Relaxed structures from a DFT study of Zn on Al's site at the 1/2⟨110⟩ edge dislocation in Al (Fm-3m)

They can include metastable forms and reference structures, such as a clean host or a free molecule. Learned potentials proposed many of the starting structures, and made any amorphous part.

The defect in the dipole's cell (Al743Zn), relaxed in PBEsol with the first 504 atoms held:
744
Lattice="44.2214 0 0 0.0733 27.8419 2.4589 0 0 9.8355" pbc="T T T"
Al 5.705 1.381 0.748
Al 17.616 1.38 0.744
Al 8.663 1.494 0.717
Al 11.652 1.538 0.703
Al 14.649 1.497 0.713
Al 29.39 0.795 0.841
Al 26.454 0.918 0.82
Al 23.516 1.069 0.798
Al 44.054 1.094 0.795
Al 2.763 1.239 0.775
Al 20.571 1.227 0.774
Al 29.549 7.71 0.784
Al 32.38 7.662 0.786
Al 35.214 7.672 0.785
Al 38.047 7.735 0.78
Al 26.724 7.805 0.781
Al 40.875 7.838 0.775
Al 23.913 7.932 0.781
Al 43.688 7.966 0.775
Al 2.254 8.104 0.787
Al 21.132 8.079 0.795
Al 18.395 8.247 0.841
Al 4.997 8.258 0.827
Al 7.69 8.405 0.917
Al 15.707 8.394 0.939
Al 10.361 8.413 1.019
Al 13.035 8.398 1.031
Al 7.086 3.719 1.524
Al 16.238 3.718 1.517
Al 10.112 3.793 1.476
Al 13.195 3.79 1.47
Al 33.798 3.027 1.644
Al 27.994 3.139 1.628
Al 30.898 3.052 1.641
Al 36.697 3.073 1.636
Al 39.597 3.172 1.621
Al 25.085 3.265 1.61
Al 42.499 3.298 1.605
Al 1.188 3.435 1.587
Al 22.164 3.411 1.589
Al 4.118 3.578 1.564
Al 19.221 3.568 1.561
Al 30.992 10.008 1.591
Al 28.193 10.083 1.593
Al 25.406 10.202 1.598
Al 0.751 10.38 1.605
Al 22.637 10.352 1.61
Al 3.505 10.539 1.625
Al 19.889 10.521 1.634
Al 25.61 17.272 1.602
Al 22.864 17.443 1.628
Al 20.097 17.596 1.641
Al 6.101 17.719 1.649
Al 17.312 17.719 1.646
Al 8.904 17.8 1.65
Al 11.71 17.828 1.65
Al 14.514 17.8 1.649
Al 6.241 10.697 1.658
Al 17.155 10.689 1.668
Al 8.977 10.79 1.696
Al 11.7 10.8 1.716
Al 14.421 10.78 1.704
Al 11.655 6.036 2.095
Al 8.524 6.027 2.199
Al 14.783 6.018 2.173
Al 5.454 5.922 2.335
Al 17.883 5.912 2.322
Al 32.364 5.342 2.441
Al 29.497 5.393 2.436
Al 35.23 5.352 2.439
Al 38.097 5.42 2.431
Al 26.625 5.492 2.425
Al 40.967 5.527 2.42
Al 23.745 5.62 2.411
Al 43.842 5.652 2.407
Al 2.512 5.784 2.388
Al 20.845 5.761 2.386
Al 26.855 12.482 2.41
Al 24.095 12.63 2.425
Al 21.346 12.799 2.448
Al 24.37 19.717 2.442
Al 22.008 26.727 2.445
Al 4.394 26.88 2.424
Al 19.069 26.879 2.423
Al 7.321 27.003 2.404
Al 16.133 27.007 2.401
Al 4.802 12.976 2.467
Al 18.598 12.964 2.473
Al 7.563 13.094 2.491
Al 10.326 13.146 2.512
Al 13.083 13.143 2.515
Al 15.841 13.085 2.497
Al 21.592 19.866 2.459
Al 18.784 19.995 2.46
Al 7.463 20.091 2.46
Al 10.297 20.148 2.455
Al 13.13 20.15 2.454
Al 15.961 20.096 2.456
Al 27.911 26.417 2.5
Al 24.955 26.569 2.469
Al 22.045 1.147 3.245
Al 1.297 1.166 3.244
Al 4.233 1.311 3.221
Al 19.095 1.305 3.219
Al 7.181 1.444 3.191
Al 16.135 1.446 3.186
Al 10.153 1.526 3.166
Al 13.155 1.528 3.164
Al 30.964 7.679 3.245
Al 33.797 7.66 3.245
Al 36.631 7.697 3.241
Al 28.135 7.753 3.241
Al 39.463 7.782 3.236
Al 25.316 7.866 3.239
Al 42.284 7.9 3.233
Al 0.865 8.034 3.237
Al 22.517 8.003 3.244
Al 25.527 14.91 3.235
Al 30.859 0.752 3.307
Al 27.922 0.852 3.29
Al 24.986 0.992 3.268
Al 3.632 8.179 3.261
Al 19.757 8.16 3.271
Al 6.349 8.34 3.325
Al 17.047 8.333 3.343
Al 22.78 15.08 3.26
Al 20.027 15.244 3.281
Al 6.145 15.385 3.292
Al 17.263 15.379 3.293
Al 8.927 15.467 3.3
Al 11.709 15.494 3.305
Al 14.488 15.464 3.302
Al 26.151 21.96 3.344
Al 23.22 22.108 3.301
Al 20.329 22.245 3.282
Al 5.983 22.359 3.272
Al 8.851 22.444 3.263
Al 14.583 22.448 3.261
Al 17.453 22.364 3.269
Al 11.717 22.477 3.258
Al 9.027 8.428 3.433
Al 11.697 8.394 3.499
Al 14.37 8.41 3.452
Al 11.652 3.796 3.923
Al 2.65 3.506 4.036
Al 20.697 3.488 4.035
Al 17.735 3.647 4
Al 5.596 3.651 4.005
Al 8.59 3.769 3.958
Al 14.726 3.768 3.95
Al 32.348 3.03 4.102
Al 35.247 3.042 4.1
Al 29.447 3.089 4.094
Al 38.147 3.118 4.088
Al 26.541 3.199 4.078
Al 41.047 3.233 4.072
Al 23.627 3.337 4.059
Al 43.952 3.366 4.055
Al 29.592 10.04 4.051
Al 26.798 10.138 4.054
Al 24.019 10.274 4.062
Al 21.261 10.434 4.079
Al 2.13 10.458 4.072
Al 4.874 10.62 4.099
Al 18.521 10.609 4.109
Al 15.787 10.747 4.146
Al 7.609 10.757 4.136
Al 24.239 17.359 4.075
Al 21.483 17.522 4.095
Al 18.706 17.662 4.103
Al 7.502 17.765 4.108
Al 10.307 17.821 4.109
Al 13.113 17.821 4.108
Al 15.914 17.766 4.107
Al 24.828 24.307 4.126
Al 21.895 24.46 4.102
Al 4.472 24.598 4.084
Al 18.979 24.6 4.082
Al 7.372 24.71 4.068
Al 16.072 24.715 4.065
Al 10.271 24.779 4.057
Al 13.17 24.782 4.056
Al 10.341 10.801 4.169
Al 13.059 10.794 4.173
Al 10.096 6.039 4.586
Al 13.213 6.032 4.57
Al 6.968 5.985 4.738
Al 16.353 5.978 4.715
Al 19.376 5.836 4.822
Al 3.973 5.853 4.828
Al 11.724 27.094 4.846
Al 33.797 5.339 4.899
Al 28.062 5.438 4.89
Al 30.931 5.361 4.898
Al 36.663 5.38 4.894
Al 39.532 5.47 4.885
Al 25.187 5.554 4.878
Al 42.403 5.588 4.873
Al 1.063 5.718 4.858
Al 22.299 5.689 4.859
Al 28.239 12.423 4.863
Al 25.473 12.552 4.875
Al 22.72 12.714 4.894
Al 3.424 12.899 4.914
Al 19.973 12.884 4.919
Al 6.181 13.042 4.938
Al 17.221 13.032 4.944
Al 25.742 19.634 4.881
Al 22.986 19.793 4.912
Al 20.191 19.933 4.919
Al 6.047 20.046 4.921
Al 17.374 20.05 4.917
Al 8.88 20.126 4.916
Al 14.546 20.129 4.914
Al 11.713 20.156 4.913
Al 26.432 26.49 4.943
Al 23.481 26.648 4.915
Al 2.931 26.811 4.892
Al 20.538 26.804 4.893
Al 5.857 26.946 4.872
Al 17.601 26.947 4.871
Al 8.787 27.05 4.854
Al 14.664 27.054 4.852
Al 8.945 13.128 4.961
Al 14.462 13.121 4.967
Al 11.705 13.151 4.976
Al 8.663 1.494 5.635
Al 11.652 1.538 5.621
Al 14.649 1.497 5.631
Al 26.454 0.919 5.738
Al 23.516 1.069 5.716
Al 44.054 1.094 5.713
Al 2.763 1.239 5.692
Al 20.571 1.227 5.692
Al 5.705 1.381 5.666
Al 17.616 1.38 5.662
Al 29.549 7.71 5.702
Al 32.38 7.662 5.704
Al 35.214 7.672 5.702
Al 38.047 7.735 5.698
Al 26.724 7.805 5.698
Al 40.875 7.838 5.693
Al 23.913 7.932 5.698
Al 43.688 7.966 5.693
Al 2.254 8.104 5.704
Al 21.132 8.079 5.712
Al 4.997 8.258 5.745
Al 26.903 14.833 5.681
Al 24.154 14.994 5.707
Al 21.405 15.164 5.73
Al 4.758 15.325 5.746
Al 18.647 15.317 5.747
Al 21.772 22.178 5.749
Al 18.89 22.308 5.734
Al 7.418 22.407 5.726
Al 16.018 22.412 5.723
Al 10.284 22.468 5.719
Al 13.15 22.47 5.718
Al 29.39 0.795 5.759
Al 18.395 8.247 5.759
Al 7.69 8.405 5.835
Al 7.536 15.433 5.756
Al 15.876 15.428 5.757
Al 10.318 15.488 5.762
Al 13.099 15.486 5.763
Al 24.678 22.036 5.776
Al 10.361 8.413 5.937
Al 13.035 8.397 5.948
Al 15.707 8.394 5.856
Al 7.086 3.719 6.442
Al 16.238 3.718 6.435
Al 10.112 3.792 6.393
Al 13.195 3.789 6.388
Al 27.994 3.139 6.546
Al 39.597 3.172 6.539
Al 25.085 3.265 6.528
Al 42.499 3.298 6.522
Al 1.188 3.435 6.505
Al 22.164 3.411 6.507
Al 4.118 3.578 6.481
Al 19.221 3.568 6.479
Al 30.992 10.008 6.509
Al 28.193 10.083 6.511
Al 25.406 10.202 6.516
Al 0.751 10.38 6.522
Al 22.637 10.352 6.528
Al 3.505 10.539 6.543
Al 25.61 17.272 6.52
Al 22.864 17.443 6.545
Al 20.435 24.532 6.55
Al 5.922 24.658 6.534
Al 17.525 24.662 6.532
Al 8.822 24.752 6.52
Al 11.72 24.79 6.514
Al 14.621 24.756 6.518
Al 33.798 3.027 6.561
Al 30.898 3.052 6.558
Al 36.697 3.073 6.554
Al 19.889 10.521 6.552
Al 6.241 10.697 6.576
Al 17.155 10.689 6.586
Al 8.977 10.79 6.614
Al 11.7 10.8 6.634
Al 14.421 10.78 6.622
Al 20.097 17.596 6.559
Al 6.101 17.719 6.567
Al 17.312 17.719 6.564
Al 8.904 17.8 6.567
Al 11.71 17.828 6.567
Al 14.514 17.8 6.566
Al 26.307 24.227 6.601
Al 23.359 24.385 6.572
Al 11.655 6.036 7.013
Al 8.525 6.027 7.116
Al 14.782 6.018 7.09
Al 17.883 5.912 7.24
Al 38.097 5.42 7.349
Al 26.625 5.492 7.343
Al 40.967 5.527 7.338
Al 23.745 5.62 7.328
Al 43.842 5.652 7.325
Al 2.512 5.784 7.306
Al 20.845 5.761 7.304
Al 5.454 5.922 7.253
Al 26.855 12.481 7.327
Al 24.095 12.63 7.343
Al 4.394 26.88 7.342
Al 19.069 26.879 7.341
Al 7.321 27.003 7.321
Al 16.133 27.007 7.319
Al 10.255 27.081 7.307
Al 13.195 27.084 7.307
Al 32.364 5.342 7.358
Al 29.497 5.393 7.354
Al 35.23 5.352 7.356
Al 21.346 12.799 7.365
Al 4.802 12.976 7.385
Al 18.598 12.964 7.391
Al 7.563 13.094 7.408
Al 10.326 13.146 7.43
Al 13.083 13.143 7.433
Al 15.841 13.085 7.415
Al 24.37 19.717 7.36
Al 21.592 19.866 7.376
Al 18.784 19.995 7.377
Al 7.463 20.091 7.377
Al 10.297 20.148 7.373
Al 13.13 20.15 7.372
Al 15.961 20.096 7.374
Al 27.911 26.417 7.418
Al 24.955 26.569 7.387
Al 22.008 26.727 7.363
Al 4.233 1.311 8.139
Al 19.095 1.305 8.136
Al 7.181 1.444 8.108
Al 16.135 1.446 8.104
Al 10.153 1.526 8.083
Al 13.154 1.528 8.081
Al 30.859 0.752 8.224
Al 27.922 0.852 8.207
Al 24.986 0.992 8.185
Al 22.045 1.147 8.163
Al 1.297 1.166 8.161
Al 30.964 7.68 8.162
Al 33.797 7.66 8.162
Al 36.631 7.697 8.159
Al 28.135 7.753 8.158
Al 39.463 7.782 8.153
Al 25.316 7.866 8.156
Al 42.284 7.9 8.15
Al 0.865 8.034 8.155
Al 22.518 8.003 8.161
Al 3.632 8.179 8.178
Al 19.757 8.159 8.188
Al 6.349 8.34 8.242
Al 25.527 14.91 8.153
Al 22.78 15.08 8.178
Al 20.027 15.244 8.198
Al 6.145 15.385 8.21
Al 17.263 15.379 8.211
Al 8.927 15.467 8.218
Al 11.709 15.494 8.223
Al 14.488 15.464 8.22
Al 23.22 22.108 8.219
Al 20.329 22.245 8.2
Al 5.983 22.359 8.19
Al 8.851 22.444 8.18
Al 14.583 22.448 8.178
Al 17.453 22.364 8.187
Al 11.717 22.477 8.176
Al 17.047 8.334 8.26
Al 26.151 21.96 8.262
Al 9.026 8.428 8.35
Al 11.697 8.394 8.416
Al 14.37 8.41 8.369
Al 11.652 3.796 8.841
Al 17.735 3.647 8.917
Al 5.597 3.651 8.922
Al 8.59 3.769 8.875
Al 14.726 3.768 8.867
Al 32.348 3.03 9.02
Al 35.247 3.042 9.017
Al 29.447 3.089 9.011
Al 38.147 3.118 9.005
Al 26.541 3.199 8.996
Al 41.047 3.233 8.989
Al 23.627 3.337 8.976
Al 43.952 3.366 8.972
Al 2.649 3.506 8.953
Al 20.697 3.488 8.953
Al 29.592 10.04 8.968
Al 26.798 10.138 8.971
Al 24.019 10.274 8.979
Al 21.261 10.434 8.996
Al 2.13 10.458 8.99
Al 4.874 10.62 9.017
Al 18.522 10.609 9.026
Al 24.239 17.359 8.993
Al 21.483 17.522 9.012
Al 18.706 17.662 9.021
Al 7.502 17.765 9.025
Al 10.307 17.821 9.026
Al 13.113 17.821 9.025
Al 15.914 17.766 9.024
Al 24.828 24.307 9.044
Al 21.895 24.46 9.019
Al 4.472 24.598 9.001
Al 18.979 24.6 8.999
Al 7.372 24.71 8.985
Al 16.072 24.715 8.983
Al 10.271 24.779 8.975
Al 13.17 24.782 8.974
Al 15.787 10.747 9.063
Al 7.609 10.757 9.053
Al 10.341 10.801 9.086
Al 13.059 10.794 9.09
Al 10.095 6.039 9.503
Al 13.213 6.032 9.488
Al 16.352 5.978 9.631
Al 19.376 5.836 9.739
Al 3.973 5.853 9.745
Al 6.968 5.985 9.654
Al 33.797 5.339 9.816
Al 28.062 5.438 9.807
Al 30.931 5.361 9.815
Al 36.663 5.38 9.811
Al 39.532 5.47 9.802
Al 25.187 5.554 9.795
Al 42.403 5.588 9.79
Al 1.063 5.718 9.775
Al 22.299 5.689 9.777
Al 28.239 12.423 9.78
Al 25.473 12.552 9.792
Al 22.72 12.714 9.812
Al 3.424 12.899 9.832
Al 19.973 12.884 9.837
Al 25.742 19.634 9.798
Al 22.986 19.793 9.829
Al 20.191 19.933 9.836
Al 6.047 20.046 9.838
Al 17.374 20.05 9.834
Al 8.88 20.126 9.833
Al 14.546 20.129 9.831
Al 11.713 20.156 9.83
Al 23.481 26.648 9.833
Al 2.931 26.811 9.81
Al 20.538 26.804 9.81
Al 5.857 26.946 9.79
Al 17.601 26.948 9.788
Al 8.787 27.05 9.771
Al 11.724 27.094 9.764
Al 14.664 27.054 9.77
Al 6.181 13.042 9.855
Al 17.221 13.032 9.861
Al 8.945 13.128 9.878
Al 14.462 13.122 9.884
Al 11.705 13.151 9.893
Al 26.432 26.49 9.86
Al 26.903 14.833 10.599
Al 24.154 14.994 10.624
Al 21.405 15.164 10.648
Al 7.418 22.407 10.643
Al 16.018 22.412 10.64
Al 10.284 22.468 10.636
Al 13.15 22.47 10.635
Al 4.758 15.325 10.664
Al 18.647 15.317 10.664
Al 7.536 15.433 10.673
Al 15.876 15.428 10.674
Al 10.318 15.488 10.68
Al 13.099 15.486 10.681
Al 24.677 22.036 10.693
Al 21.772 22.178 10.667
Al 18.89 22.308 10.651
Al 17.525 24.662 11.449
Al 8.822 24.751 11.437
Al 11.72 24.79 11.431
Al 14.621 24.756 11.435
Al 26.307 24.227 11.519
Al 23.359 24.385 11.489
Al 20.435 24.532 11.468
Al 5.922 24.658 11.452
Al 10.255 27.081 12.225
Al 13.195 27.084 12.224
Al 35.269 0.739 0.849
Al 38.2 0.825 0.834
Al 41.126 0.95 0.813
Al 32.329 0.727 0.852
Al 31.083 17.032 1.532
Al 33.807 17.025 1.526
Al 33.796 9.988 1.59
Al 36.602 10.023 1.59
Al 39.406 10.108 1.591
Al 42.198 10.234 1.595
Al 36.528 17.036 1.553
Al 28.347 17.111 1.567
Al 39.255 17.136 1.591
Al 41.99 17.303 1.621
Al 0.528 17.456 1.638
Al 3.305 17.599 1.646
Al 32.476 19.421 2.2
Al 35.175 19.419 2.219
Al 29.795 19.413 2.288
Zn 37.815 19.393 2.332
Al 32.405 12.328 2.394
Al 35.186 12.332 2.396
Al 29.627 12.378 2.399
Al 37.968 12.391 2.404
Al 40.745 12.506 2.413
Al 43.511 12.657 2.426
Al 2.047 12.819 2.445
Al 27.104 19.546 2.39
Al 40.468 19.583 2.422
Al 1.467 26.739 2.443
Al 43.238 19.731 2.457
Al 1.813 19.867 2.466
Al 4.632 19.992 2.464
Al 30.879 26.31 2.528
Al 33.878 26.277 2.535
Al 36.864 26.327 2.519
Al 39.814 26.444 2.487
Al 42.758 26.594 2.463
Al 31.042 14.69 3.188
Al 33.799 14.668 3.181
Al 36.558 14.694 3.199
Al 28.281 14.769 3.21
Al 39.321 14.785 3.224
Al 42.077 14.936 3.246
Al 33.801 0.722 3.311
Al 36.736 0.774 3.302
Al 39.664 0.883 3.282
Al 42.59 1.021 3.263
Al 0.611 15.099 3.266
Al 3.373 15.255 3.282
Al 41.542 21.976 3.323
Al 0.231 22.114 3.298
Al 3.111 22.243 3.283
Al 38.554 21.801 3.394
Al 29.189 21.824 3.459
Al 32.324 21.782 3.589
Al 35.413 21.791 3.576
Al 32.394 9.992 4.049
Al 35.199 9.999 4.049
Al 38.005 10.06 4.049
Al 32.445 17.023 3.982
Al 35.161 17.02 3.992
Al 29.715 17.059 4.006
Al 37.892 17.067 4.029
Al 26.978 17.186 4.044
Al 40.804 10.168 4.051
Al 43.588 10.305 4.057
Al 40.626 17.212 4.064
Al 43.369 17.379 4.089
Al 1.915 17.53 4.102
Al 4.701 17.663 4.107
Al 39.919 24.169 4.143
Al 42.87 24.324 4.119
Al 1.567 24.466 4.1
Al 30.807 24.041 4.212
Al 33.874 24.027 4.236
Al 36.945 24.047 4.19
Al 27.794 24.15 4.163
Al 33.811 19.424 4.649
Al 31.13 19.406 4.694
Al 36.486 19.399 4.706
Al 28.451 19.463 4.802
Al 31.016 12.346 4.855
Al 33.795 12.324 4.853
Al 36.577 12.356 4.859
Al 39.358 12.444 4.868
Al 42.13 12.58 4.878
Al 0.669 12.738 4.894
Al 39.152 19.477 4.851
Al 41.865 19.656 4.902
Al 0.417 19.8 4.923
Al 3.222 19.932 4.924
Al 41.286 26.516 4.93
Al 44.224 26.666 4.911
Al 32.372 26.286 4.995
Al 35.378 26.291 4.989
Al 29.391 26.356 4.975
Al 38.342 26.381 4.962
Al 32.42 14.672 5.64
Al 35.177 14.675 5.647
Al 41.127 0.951 5.731
Al 29.661 14.721 5.657
Al 37.94 14.732 5.672
Al 40.7 14.858 5.695
Al 43.454 15.018 5.716
Al 1.99 15.179 5.734
Al 1.674 22.18 5.749
Al 4.548 22.304 5.736
Al 32.329 0.727 5.769
Al 35.269 0.739 5.767
Al 38.2 0.823 5.752
Al 27.65 21.884 5.848
Al 40.066 21.902 5.808
Al 43.005 22.046 5.765
Al 37.017 21.79 5.939
Al 30.763 21.791 5.999
Al 33.872 21.778 6.064
Al 31.08 17.031 6.449
Al 33.8 17.017 6.441
Al 33.796 9.988 6.508
Al 36.602 10.023 6.508
Al 39.406 10.109 6.509
Al 42.199 10.234 6.512
Al 36.524 17.035 6.466
Al 28.345 17.11 6.484
Al 39.259 17.131 6.511
Al 41.995 17.299 6.538
Al 0.53 17.455 6.556
Al 3.307 17.599 6.564
Al 29.293 24.082 6.645
Al 38.44 24.105 6.627
Al 41.402 24.252 6.587
Al 0.111 24.397 6.568
Al 3.02 24.534 6.551
Al 32.339 24.025 6.692
Al 35.422 24.021 6.674
Al 32.462 19.418 7.119
Al 35.137 19.401 7.13
Al 29.788 19.412 7.206
Al 37.805 19.419 7.25
Al 32.405 12.327 7.311
Al 35.186 12.332 7.314
Al 29.627 12.377 7.317
Al 37.968 12.392 7.322
Al 40.746 12.507 7.331
Al 43.511 12.659 7.344
Al 27.102 19.546 7.308
Al 40.498 19.578 7.347
Al 2.047 12.819 7.363
Al 43.248 19.73 7.376
Al 1.817 19.867 7.384
Al 4.633 19.992 7.382
Al 30.878 26.31 7.447
Al 36.863 26.326 7.438
Al 39.817 26.447 7.405
Al 42.757 26.593 7.378
Al 1.467 26.739 7.36
Al 33.878 26.277 7.453
Al 31.04 14.688 8.106
Al 33.797 14.665 8.099
Al 36.557 14.694 8.118
Al 28.281 14.769 8.128
Al 39.322 14.786 8.145
Al 33.799 0.722 8.229
Al 36.736 0.775 8.22
Al 39.664 0.883 8.2
Al 42.59 1.022 8.181
Al 42.077 14.939 8.165
Al 0.611 15.1 8.184
Al 3.373 15.255 8.199
Al 41.551 21.981 8.238
Al 0.233 22.115 8.215
Al 3.112 22.243 8.201
Al 38.565 21.837 8.327
Al 29.189 21.825 8.377
Al 32.326 21.78 8.513
Al 35.445 21.771 8.478
Al 32.442 17.02 8.901
Al 35.158 17.012 8.909
Al 29.713 17.059 8.924
Al 37.892 17.068 8.948
Al 32.394 9.992 8.967
Al 35.199 9.999 8.967
Al 38.005 10.061 8.967
Al 40.804 10.168 8.969
Al 43.588 10.306 8.975
Al 26.978 17.185 8.962
Al 40.623 17.219 8.986
Al 43.369 17.379 9.008
Al 1.915 17.529 9.019
Al 4.702 17.663 9.025
Al 42.871 24.328 9.035
Al 1.567 24.467 9.018
Al 30.806 24.04 9.13
Al 33.886 24.017 9.15
Al 36.939 24.046 9.115
Al 27.793 24.15 9.081
Al 39.927 24.179 9.064
Al 31.126 19.405 9.613
Al 33.803 19.42 9.573
Al 36.465 19.376 9.64
Al 28.449 19.463 9.721
Al 31.016 12.346 9.773
Al 33.795 12.323 9.771
Al 36.577 12.356 9.777
Al 39.358 12.443 9.786
Al 42.13 12.58 9.796
Al 0.669 12.739 9.812
Al 39.132 19.5 9.781
Al 41.858 19.659 9.826
Al 0.415 19.8 9.841
Al 3.222 19.932 9.843
Al 44.224 26.667 9.828
Al 32.376 26.283 9.911
Al 35.376 26.292 9.908
Al 29.391 26.356 9.893
Al 38.341 26.379 9.882
Al 41.289 26.52 9.851
Al 29.661 14.721 10.575
Al 32.42 14.673 10.559
Al 35.177 14.674 10.566
Al 37.939 14.731 10.591
Al 40.7 14.858 10.613
Al 43.454 15.02 10.634
Al 1.991 15.179 10.652
Al 40.086 21.915 10.723
Al 43.007 22.049 10.683
Al 1.674 22.179 10.667
Al 4.548 22.303 10.654
Al 27.65 21.885 10.765
Al 30.76 21.792 10.916
Al 37.013 21.763 10.87
Al 33.885 21.777 10.976
Al 38.435 24.092 11.546
Al 41.404 24.255 11.51
Al 0.111 24.397 11.486
Al 3.02 24.534 11.469
Al 32.341 24.023 11.605
Al 35.423 24.022 11.596
Al 29.293 24.083 11.564
